Relaxed structures from a DFT study of interstitial Li at the coherent twin boundary on (111) in GaAs (F-43m); a rotation twin

They can include metastable forms, forms that only their symmetry keeps from distorting, and reference structures, such as a clean host or a free molecule. Many lattices were held, and may come from another functional. Learned potentials proposed many of the starting structures, and made any amorphous part.

A periodic cell with the fault and a point defect at one site (120 As, 120 Ga and 1 Li atoms, charge +1), relaxed in r2SCAN:
241
Lattice="12.0318 -6.9465 0 0 13.8931 0 0 0 32.7749" pbc="T T T"
As 6.011 -3.47 2.427
As 10.027 -3.47 2.43
As 4.017 -0.001 2.431
As 8.023 -0.001 2.435
As 2.009 3.477 2.43
As 6.026 3.477 2.427
As 10.026 3.469 2.431
As 0.002 6.938 2.427
As 4.013 6.946 2.436
As 8.019 6.945 2.43
As 2.011 10.416 2.431
As 0.002 0 2.452
Ga 8.018 -4.628 3.222
Ga 2.019 -1.164 3.243
Ga 6.02 -1.159 3.25
Ga 10.028 -1.156 3.249
Ga 0.003 2.328 3.243
Ga 4.019 2.319 3.222
Ga 8.023 2.313 3.249
Ga 2.009 5.79 3.249
Ga 6.016 5.788 3.25
Ga 10.018 5.782 3.243
Ga 0.003 9.255 3.223
Ga 4.015 9.259 3.25
As 7.951 -4.59 5.682
As 2.059 -1.188 5.717
As 10.02 -1.162 5.708
As 6.017 -1.15 5.709
As 8.029 2.31 5.708
As 0 2.377 5.717
As 4.082 2.356 5.682
As 2.014 5.785 5.708
As 6.017 5.797 5.709
As 9.974 5.758 5.717
As 0.001 9.18 5.682
As 4.005 9.257 5.709
Li 0 0 6.111
Ga 9.892 -5.71 6.556
Ga 4.062 -2.345 6.579
Ga 8.015 -2.293 6.555
Ga 10.013 1.141 6.555
Ga 2.14 1.236 6.556
Ga 6.04 1.153 6.555
Ga 7.972 4.601 6.58
Ga 0.001 4.69 6.579
Ga 4.019 4.653 6.555
Ga 2.023 8.087 6.555
Ga 5.995 8.099 6.555
Ga 0 11.422 6.556
As 10.016 -5.783 9.015
As 4.021 -2.322 9.031
As 8.022 -2.314 9.016
As 2.014 1.163 9.015
As 6.016 1.156 9.017
As 10.025 1.158 9.017
As 0 4.643 9.031
As 4.01 4.632 9.017
As 8.01 4.625 9.031
As 2.007 8.104 9.017
As 6.015 8.103 9.017
As -0.001 11.567 9.016
Ga 8.01 -4.624 9.85
Ga 2.011 -1.162 9.831
Ga 6.022 -1.155 9.849
Ga 10.02 -1.153 9.849
Ga -0.001 2.323 9.831
Ga 4.02 2.322 9.85
Ga 8.02 2.307 9.849
Ga 2.011 5.793 9.849
Ga 6.008 5.791 9.849
Ga 10.019 5.785 9.831
Ga -0.001 9.25 9.85
Ga 4.011 9.254 9.849
As 8.018 -4.629 12.294
As 2.003 -1.156 12.28
As 6.017 -1.156 12.294
As 10.024 -1.155 12.294
As -0.001 2.315 12.28
As 4.011 2.318 12.294
As 8.019 2.315 12.294
As 2.006 5.792 12.294
As 6.013 5.79 12.294
As 10.027 5.791 12.28
As -0.001 9.261 12.294
As 4.011 9.261 12.294
Ga 6.013 -3.471 13.113
Ga 10.026 -3.472 13.106
Ga -0.001 0.001 13.104
Ga 4.009 0 13.106
Ga 8.02 0.001 13.118
Ga 12.03 -0.001 13.113
Ga 2.003 3.475 13.106
Ga 6.016 3.475 13.113
Ga 10.024 3.475 13.106
Ga 4.009 6.947 13.118
Ga 8.02 6.947 13.106
Ga 2.005 10.421 13.106
As 12.03 -6.945 15.555
As 6.014 -3.472 15.562
As 10.026 -3.473 15.558
As 4.007 0 15.557
As 8.02 0.001 15.566
As 12.03 0.001 15.562
As 2.002 3.474 15.558
As 6.014 3.474 15.562
As 10.025 3.476 15.558
As 4.009 6.948 15.566
As 8.021 6.947 15.558
As 2.003 10.422 15.557
Ga 10.025 -5.788 16.377
Ga 4.008 -2.314 16.379
Ga 8.02 -2.316 16.38
Ga 12.03 -2.315 16.379
Ga 2.002 1.158 16.377
Ga 6.012 1.158 16.379
Ga 10.025 1.16 16.38
Ga 4.007 4.631 16.38
Ga 8.019 4.632 16.379
Ga 12.03 4.633 16.377
Ga 2.002 8.107 16.38
Ga 6.016 8.105 16.38
As 10.025 -5.788 18.83
As 4.009 -2.315 18.831
As 8.02 -2.315 18.832
As 12.03 -2.315 18.831
As 2.003 1.158 18.829
As 6.013 1.158 18.831
As 10.025 1.159 18.832
As 4.008 4.631 18.831
As 8.019 4.632 18.831
As 12.03 4.632 18.829
As 2.003 8.106 18.832
As 6.015 8.105 18.832
Ga 8.02 -4.631 19.648
Ga 12.03 -4.631 19.647
Ga 2.003 -1.157 19.647
Ga 6.014 -1.158 19.648
Ga 10.025 -1.157 19.648
Ga 4.008 2.316 19.648
Ga 8.018 2.316 19.647
Ga 12.029 2.317 19.648
Ga 2.003 5.79 19.648
Ga 6.013 5.789 19.648
Ga 10.024 5.789 19.647
Ga 4.009 9.263 19.648
As 8.02 -4.63 22.101
As 12.03 -4.63 22.1
As 2.004 -1.157 22.1
As 6.014 -1.158 22.101
As 10.025 -1.157 22.101
As 4.009 2.316 22.1
As 8.019 2.316 22.1
As 12.03 2.317 22.101
As 2.003 5.79 22.101
As 6.015 5.789 22.101
As 10.025 5.789 22.099
As 4.01 9.263 22.1
Ga 12.03 -6.946 22.92
Ga 6.014 -3.473 22.923
Ga 10.025 -3.473 22.921
Ga 4.009 0 22.921
Ga 8.019 0 22.921
Ga 12.03 0.001 22.923
Ga 2.004 3.474 22.921
Ga 6.013 3.473 22.923
Ga 10.024 3.474 22.921
Ga 4.009 6.947 22.921
Ga 8.02 6.947 22.921
Ga 2.004 10.42 22.921
As 6.017 -3.473 25.392
As 10.027 -3.473 25.39
As 0.001 0 25.388
As 4.011 0 25.39
As 8.022 0 25.39
As 2.006 3.474 25.39
As 6.016 3.473 25.392
As 10.027 3.474 25.39
As 0 6.948 25.392
As 4.011 6.947 25.39
As 8.022 6.947 25.39
As 2.006 10.42 25.39
Ga 8.022 -4.631 26.207
Ga 2.005 -1.157 26.205
Ga 6.017 -1.157 26.206
Ga 10.027 -1.157 26.206
Ga 0.001 2.315 26.205
Ga 4.011 2.316 26.207
Ga 8.022 2.315 26.206
Ga 2.006 5.789 26.206
Ga 6.017 5.789 26.206
Ga 10.028 5.789 26.205
Ga 0.001 9.263 26.208
Ga 4.011 9.262 26.206
As 8.023 -4.632 28.664
As 2.006 -1.158 28.661
As 6.018 -1.159 28.661
As 10.028 -1.158 28.662
As 0.002 2.313 28.661
As 4.012 2.315 28.664
As 8.023 2.315 28.662
As 2.007 5.788 28.662
As 6.017 5.788 28.661
As 10.029 5.789 28.661
As 0.002 9.262 28.664
As 4.012 9.261 28.662
Ga 10.03 -5.79 29.475
Ga 4.012 -2.316 29.47
Ga 8.024 -2.316 29.474
Ga 2.006 1.157 29.475
Ga 6.019 1.156 29.474
Ga 10.028 1.157 29.474
Ga 0.002 4.629 29.47
Ga 4.012 4.631 29.474
Ga 8.024 4.631 29.47
Ga 2.008 8.104 29.474
Ga 6.018 8.103 29.474
Ga 0.002 11.579 29.476
As 10.031 -5.79 31.937
As 4.012 -2.315 31.929
As 8.023 -2.316 31.934
As 2.006 1.156 31.937
As 6.02 1.157 31.934
As 10.029 1.156 31.934
As 0.002 4.629 31.929
As 4.014 4.631 31.934
As 8.025 4.631 31.929
As 2.008 8.102 31.934
As 6.017 8.104 31.934
As 0.003 11.578 31.938
Ga 6.016 -3.472 32.742
Ga 10.029 -3.473 32.742
Ga 4.014 -0.001 32.742
Ga 8.024 -0.001 32.748
Ga 2.008 3.474 32.742
Ga 6.022 3.474 32.742
Ga 10.028 3.472 32.743
Ga 0.003 6.943 32.742
Ga 4.014 6.946 32.748
Ga 8.023 6.945 32.742
Ga 2.01 10.419 32.743
Ga 0.003 -0.001 32.754

A periodic cell with the fault and a point defect at one site (120 As, 120 Ga and 1 Li atoms, charge +1), relaxed in r2SCAN:
241
Lattice="12.0318 -6.9465 0 0 13.8931 0 0 0 32.7749" pbc="T T T"
As 10.013 -3.477 2.428
As 4.015 -0.024 2.429
As 8.024 -0.011 2.434
As 12.02 0.002 2.429
As 2.007 3.466 2.391
As 6.033 3.471 2.429
As 10.027 3.464 2.434
As 4.025 6.948 2.427
As 8.021 6.937 2.434
As 2.006 10.413 2.433
As 6.017 10.41 2.435
As -0.001 13.869 2.43
Ga 11.995 -4.662 3.224
Ga 4.054 2.285 3.223
Ga 2.007 5.828 3.223
Ga 6.026 -1.171 3.255
Ga 10.027 -1.166 3.256
Ga 8.03 2.3 3.254
Ga 6.02 5.782 3.257
Ga 10.02 5.776 3.254
Ga 8.016 9.248 3.255
Ga 0.002 9.263 3.254
Ga 4.011 9.262 3.254
Ga 2.007 12.724 3.256
Li 2.007 3.471 4.892
As 12 -4.658 5.727
As 6.017 -1.174 5.71
As 10.015 -1.157 5.71
As 4.049 2.29 5.727
As 8.031 2.314 5.71
As 12.024 2.314 5.709
As 2.008 5.826 5.727
As 6.032 5.79 5.711
As 10.029 5.773 5.709
As 4.02 9.26 5.71
As 8.015 9.26 5.71
As 2.007 12.713 5.71
Ga 8.021 -2.324 6.552
Ga 11.996 -2.299 6.575
Ga 2.009 1.107 6.576
Ga 6.072 1.12 6.566
Ga 10.029 1.153 6.552
Ga 4.051 4.648 6.576
Ga 8.026 4.623 6.552
Ga 6.018 8.102 6.552
Ga 9.976 8.067 6.565
Ga 2.006 8.162 6.566
Ga 0 11.571 6.552
Ga 4.015 11.57 6.553
As 8.022 -2.321 9.014
As 12.03 -2.318 9.026
As 2.006 1.149 9.027
As 6.02 1.152 9.021
As 10.028 1.153 9.013
As 4.015 4.628 9.027
As 8.023 4.626 9.014
As 2.006 8.104 9.02
As 6.016 8.1 9.014
As 10.025 8.098 9.02
As 0.001 11.573 9.013
As 4.013 11.573 9.014
Ga 12.03 -4.637 9.84
Ga 6.017 -1.166 9.841
Ga 10.02 -1.159 9.843
Ga 4.014 2.309 9.841
Ga 8.027 2.313 9.841
Ga 12.028 2.313 9.841
Ga 2.007 5.788 9.84
Ga 6.025 5.788 9.844
Ga 10.028 5.78 9.841
Ga 4.015 9.26 9.841
Ga 8.018 9.259 9.84
Ga 2.006 12.722 9.844
As 6.017 -1.161 12.288
As 10.027 -1.159 12.289
As 0 2.312 12.287
As 4.013 2.313 12.288
As 8.022 2.313 12.288
As 2.006 5.788 12.286
As 6.018 5.786 12.29
As 10.028 5.786 12.288
As 0.001 9.259 12.288
As 4.012 9.261 12.288
As 8.021 9.26 12.287
As 2.005 12.732 12.29
Ga 10.026 -3.476 13.105
Ga 4.011 -0.004 13.106
Ga 8.021 -0.003 13.106
Ga 2.006 3.472 13.103
Ga 6.018 3.471 13.108
Ga 10.027 3.47 13.106
Ga 0 6.945 13.108
Ga 4.012 6.945 13.105
Ga 8.023 6.944 13.107
Ga 2.006 10.416 13.107
Ga 6.017 10.417 13.109
Ga 0 13.89 13.108
As 6.016 -3.474 15.559
As 10.026 -3.474 15.556
As 0 -0.001 15.558
As 4.011 -0.001 15.557
As 8.021 -0.001 15.557
As 2.005 3.473 15.555
As 6.016 3.472 15.558
As 10.026 3.472 15.558
As 0 6.946 15.558
As 4.01 6.946 15.557
As 8.022 6.946 15.558
As 2.005 10.418 15.558
Ga 10.026 -5.79 16.375
Ga 8.021 -2.317 16.375
Ga 2.005 1.157 16.374
Ga 6.015 1.156 16.376
Ga 10.026 1.156 16.375
Ga -0.001 4.63 16.374
Ga 4.01 4.63 16.374
Ga 8.021 4.63 16.376
Ga 2.005 8.103 16.376
Ga 6.016 8.103 16.375
Ga 0 11.576 16.375
Ga 4.01 11.576 16.375
As 10.026 -5.789 18.828
As 4.01 -2.315 18.828
As 8.021 -2.315 18.828
As 2.004 1.158 18.827
As 6.015 1.158 18.828
As 10.026 1.158 18.828
As -0.001 4.631 18.828
As 4.009 4.631 18.828
As 8.02 4.631 18.829
As 2.005 8.105 18.829
As 6.015 8.105 18.828
As -0.001 11.578 18.828
Ga 8.02 -4.631 19.644
Ga 2.004 -1.158 19.644
Ga 6.015 -1.158 19.644
Ga 10.026 -1.157 19.644
Ga -0.001 2.316 19.644
Ga 4.009 2.316 19.644
Ga 8.019 2.316 19.644
Ga 12.031 2.316 19.644
Ga 2.004 5.789 19.644
Ga 6.014 5.789 19.644
Ga 10.025 5.789 19.644
Ga 4.01 9.262 19.644
As 6.015 -1.159 22.098
As 10.025 -1.159 22.097
As -0.001 2.314 22.097
As 4.009 2.314 22.097
As 8.02 2.314 22.097
As 12.03 2.314 22.098
As 2.005 5.788 22.097
As 6.014 5.787 22.097
As 10.025 5.788 22.097
As 4.009 9.261 22.097
As 8.02 9.261 22.097
As 2.004 12.734 22.097
Ga 10.025 -3.474 22.917
Ga 4.009 -0.001 22.917
Ga 8.019 -0.001 22.918
Ga 12.03 -0.001 22.917
Ga 2.003 3.472 22.918
Ga 6.014 3.471 22.917
Ga 10.024 3.472 22.918
Ga 4.009 6.946 22.917
Ga 8.019 6.945 22.917
Ga 12.03 6.945 22.917
Ga 2.004 10.418 22.917
Ga 6.014 10.418 22.917
As 10.025 -3.476 25.387
As 4.009 -0.004 25.387
As 8.02 -0.003 25.387
As 12.03 -0.003 25.386
As 2.004 3.47 25.388
As 6.014 3.47 25.386
As 10.025 3.471 25.388
As 4.009 6.943 25.387
As 8.02 6.944 25.387
As 12.03 6.944 25.387
As 2.004 10.417 25.387
As 6.014 10.417 25.387
Ga 6.015 -1.16 26.202
Ga 10.025 -1.16 26.201
Ga -0.001 2.313 26.202
Ga 4.01 2.312 26.201
Ga 8.02 2.313 26.202
Ga 2.004 5.786 26.202
Ga 6.015 5.786 26.201
Ga 10.026 5.786 26.202
Ga -0.001 9.26 26.202
Ga 4.01 9.259 26.202
Ga 8.02 9.26 26.202
Ga 2.003 12.733 26.202
As 12.03 -4.638 28.659
As 6.014 -1.165 28.659
As 10.023 -1.163 28.658
As 4.011 2.308 28.659
As 8.02 2.309 28.659
As 12.03 2.308 28.659
As 2.004 5.783 28.659
As 6.017 5.782 28.658
As 10.026 5.782 28.659
As 4.01 9.255 28.659
As 8.019 9.256 28.659
As 2.004 12.727 28.659
Ga 8.02 -2.322 29.471
Ga 12.029 -2.321 29.465
Ga 2.005 1.15 29.465
Ga 6.017 1.15 29.471
Ga 10.025 1.152 29.471
Ga 4.011 4.625 29.465
Ga 8.022 4.625 29.471
Ga 12.03 4.623 29.472
Ga 2.005 8.099 29.47
Ga 6.015 8.098 29.47
Ga 10.024 8.097 29.47
Ga 4.01 11.57 29.471
As 8.018 -2.324 31.931
As 12.021 -2.318 31.929
As 2.005 1.138 31.928
As 6.02 1.148 31.932
As 10.025 1.15 31.931
As 4.02 4.628 31.928
As 8.023 4.623 31.931
As 2.005 8.1 31.931
As 6.018 8.097 31.931
As 10.023 8.094 31.931
As -0.001 11.567 31.932
As 4.011 11.567 31.931
Ga 10.02 -3.485 32.742
Ga 4.017 -0.012 32.742
Ga 8.025 -0.011 32.748
Ga 2.005 3.465 32.68
Ga 6.022 3.462 32.743
Ga 10.026 3.464 32.748
Ga 0 6.946 32.743
Ga 4.011 6.945 32.74
Ga 8.019 6.936 32.748
Ga 12.026 6.935 32.743
Ga 2.006 10.414 32.748
Ga 6.016 10.411 32.75

A periodic cell with the fault and a point defect at one site (120 As, 120 Ga and 1 Li atoms, charge +1), relaxed in r2SCAN:
241
Lattice="12.0318 -6.9465 0 0 13.8931 0 0 0 32.7749" pbc="T T T"
Li 2.006 1.16 1.619
As 10.014 -3.465 2.445
As 8.03 0.006 2.444
As 12.024 0.005 2.445
As 6.03 3.482 2.446
As 10.027 3.465 2.444
As 4.02 6.952 2.444
As 8.015 6.953 2.444
As 2.006 10.405 2.445
As 6.017 10.412 2.445
As 4.047 -0.019 2.461
As 2.007 3.515 2.462
As 11.997 6.927 2.461
Ga 8.021 -4.632 3.281
Ga 11.995 -4.608 3.302
Ga 6.071 -1.188 3.295
Ga 10.028 -1.154 3.281
Ga 4.05 2.339 3.306
Ga 8.025 2.315 3.281
Ga 12.03 2.316 3.281
Ga 6.017 5.793 3.281
Ga 9.974 5.759 3.296
Ga 2.007 5.852 3.296
Ga 4.015 9.262 3.281
Ga 2.007 12.692 3.302
As 8.02 -4.63 5.728
As 12.03 -4.63 5.74
As 6.016 -1.157 5.736
As 10.024 -1.156 5.728
As 4.013 2.317 5.742
As 8.024 2.316 5.728
As 2.005 5.789 5.736
As 6.018 5.791 5.728
As 10.026 5.789 5.736
As 0 9.26 5.728
As 4.01 9.26 5.728
As 2.005 12.733 5.74
Ga 8.024 -2.317 6.559
Ga 12.027 -2.31 6.559
Ga 2.005 1.158 6.559
Ga 6.024 1.16 6.561
Ga 10.028 1.158 6.558
Ga 4.016 4.638 6.56
Ga 8.019 4.63 6.559
Ga 12.03 4.625 6.56
Ga 2.005 8.108 6.56
Ga 6.016 8.106 6.558
Ga 10.02 8.106 6.56
Ga 4.013 11.571 6.559
As 10.025 -5.789 9.02
As 4.011 -2.316 9.02
As 8.022 -2.316 9.02
As 2.005 1.158 9.019
As 6.017 1.157 9.021
As 10.026 1.158 9.019
As 0 4.632 9.02
As 4.01 4.632 9.021
As 8.02 4.631 9.02
As 12.03 4.63 9.02
As 2.005 8.105 9.021
As 6.016 8.104 9.019
Ga 8.02 -4.632 9.841
Ga 12.03 -4.631 9.84
Ga 6.016 -1.159 9.841
Ga 10.026 -1.157 9.841
Ga 4.011 2.316 9.841
Ga 8.021 2.315 9.842
Ga 12.03 2.314 9.842
Ga 2.004 5.79 9.842
Ga 6.016 5.789 9.842
Ga 10.025 5.788 9.842
Ga 4.011 9.262 9.841
Ga 2.004 12.734 9.84
As 8.02 -4.631 12.29
As 2.004 -1.157 12.289
As 6.016 -1.158 12.29
As 10.027 -1.157 12.29
As 0 2.315 12.289
As 4.011 2.316 12.289
As 8.02 2.316 12.29
As 2.005 5.79 12.29
As 6.016 5.788 12.29
As 10.027 5.789 12.29
As 0 9.261 12.29
As 4.012 9.262 12.29
Ga 6.016 -3.473 13.109
Ga 10.026 -3.473 13.105
Ga -0.001 0 13.108
Ga 4.01 0 13.105
Ga 8.021 0 13.106
Ga 2.005 3.473 13.105
Ga 6.015 3.473 13.109
Ga 10.026 3.473 13.106
Ga -0.001 6.947 13.109
Ga 4.01 6.947 13.106
Ga 8.021 6.946 13.106
Ga 2.005 10.42 13.105
As 6.016 -3.472 15.561
As 10.026 -3.473 15.558
As 0 0.001 15.56
As 4.01 0.001 15.558
As 8.021 0.001 15.559
As 2.005 3.473 15.559
As 6.016 3.473 15.561
As 10.027 3.474 15.559
As 0 6.947 15.561
As 4.01 6.947 15.559
As 8.021 6.947 15.559
As 2.005 10.421 15.558
Ga 10.026 -5.788 16.376
Ga 4.01 -2.315 16.376
Ga 8.021 -2.315 16.376
Ga 2.005 1.158 16.376
Ga 6.015 1.158 16.376
Ga 10.026 1.158 16.376
Ga -0.001 4.631 16.376
Ga 4.01 4.631 16.376
Ga 8.021 4.632 16.376
Ga 2.005 8.105 16.376
Ga 6.015 8.105 16.376
Ga 0 11.578 16.376
As 10.027 -5.788 18.831
As 4.01 -2.314 18.831
As 8.022 -2.314 18.831
As 2.006 1.159 18.831
As 6.016 1.158 18.831
As 10.027 1.159 18.831
As 0 4.631 18.831
As 4.01 4.632 18.831
As 8.021 4.632 18.831
As 2.006 8.105 18.831
As 6.016 8.105 18.831
As 0 11.579 18.831
Ga 8.021 -4.63 19.645
Ga 2.005 -1.157 19.646
Ga 6.016 -1.157 19.646
Ga 10.027 -1.157 19.645
Ga 0 2.316 19.646
Ga 4.011 2.316 19.646
Ga 8.021 2.316 19.645
Ga 2.005 5.79 19.645
Ga 6.016 5.789 19.645
Ga 10.027 5.789 19.645
Ga 0 9.263 19.645
Ga 4.011 9.263 19.645
As 8.021 -4.631 22.101
As 2.005 -1.157 22.102
As 6.016 -1.158 22.101
As 10.027 -1.157 22.101
As 0 2.316 22.102
As 4.011 2.316 22.101
As 8.022 2.316 22.1
As 2.005 5.79 22.101
As 6.016 5.789 22.1
As 10.027 5.789 22.101
As 0 9.262 22.101
As 4.011 9.262 22.101
Ga 6.016 -3.473 22.921
Ga 10.026 -3.473 22.919
Ga 0 0 22.92
Ga 4.011 0 22.919
Ga 8.021 0 22.919
Ga 2.005 3.474 22.919
Ga 6.016 3.474 22.92
Ga 10.026 3.473 22.919
Ga 0 6.947 22.921
Ga 4.01 6.947 22.919
Ga 8.021 6.947 22.919
Ga 2.006 10.419 22.919
As 6.016 -3.472 25.393
As 10.025 -3.471 25.391
As -0.001 0.001 25.393
As 4.012 0 25.392
As 8.022 0.002 25.392
As 2.006 3.475 25.392
As 6.018 3.476 25.392
As 10.027 3.474 25.392
As 0 6.948 25.393
As 4.011 6.948 25.392
As 8.021 6.948 25.391
As 2.006 10.419 25.391
Ga 8.021 -4.63 26.206
Ga 2.006 -1.158 26.201
Ga 6.018 -1.157 26.206
Ga 10.027 -1.155 26.207
Ga -0.001 2.318 26.201
Ga 4.013 2.318 26.201
Ga 8.023 2.317 26.206
Ga 2.006 5.791 26.206
Ga 6.016 5.791 26.206
Ga 10.026 5.789 26.206
Ga 0 9.263 26.207
Ga 4.012 9.263 26.207
As 8.019 -4.628 28.665
As 12.022 -4.624 28.662
As 6.019 -1.158 28.665
As 10.026 -1.154 28.665
As 4.022 2.323 28.662
As 8.023 2.318 28.665
As 2.006 5.794 28.665
As 6.017 5.792 28.664
As 10.024 5.789 28.665
As 0 9.262 28.665
As 4.012 9.262 28.665
As 2.006 12.726 28.662
Ga 2.007 1.16 29.412
Ga 4.017 -2.317 29.475
Ga 8.026 -2.314 29.481
Ga 6.023 1.155 29.475
Ga 10.027 1.161 29.481
Ga 0.001 4.639 29.475
Ga 4.011 4.64 29.475
Ga 8.019 4.632 29.481
Ga 12.026 4.629 29.475
Ga 2.006 8.109 29.481
Ga 6.017 8.106 29.481
Ga 10.02 8.103 29.475
As 10.012 -5.782 31.937
As 8.024 -2.315 31.941
As 12.021 -2.304 31.936
As 2.007 1.159 31.897
As 6.031 1.165 31.937
As 10.027 1.159 31.942
As 4.024 4.643 31.937
As 8.019 4.631 31.941
As 12.03 4.617 31.937
As 2.006 8.107 31.942
As 6.016 8.106 31.942
As 4.014 11.563 31.937
Ga 4.052 -0.022 32.731
Ga 2.007 3.521 32.731
Ga 11.993 6.926 32.73
Ga 6.025 -3.475 32.762
Ga 10.025 -3.47 32.764
Ga 8.029 -0.003 32.762
Ga 6.018 3.475 32.765
Ga 10.019 3.471 32.762
Ga 8.014 6.943 32.762
Ga 0.001 6.957 32.762
Ga 4.011 6.957 32.762
Ga 2.006 10.419 32.764
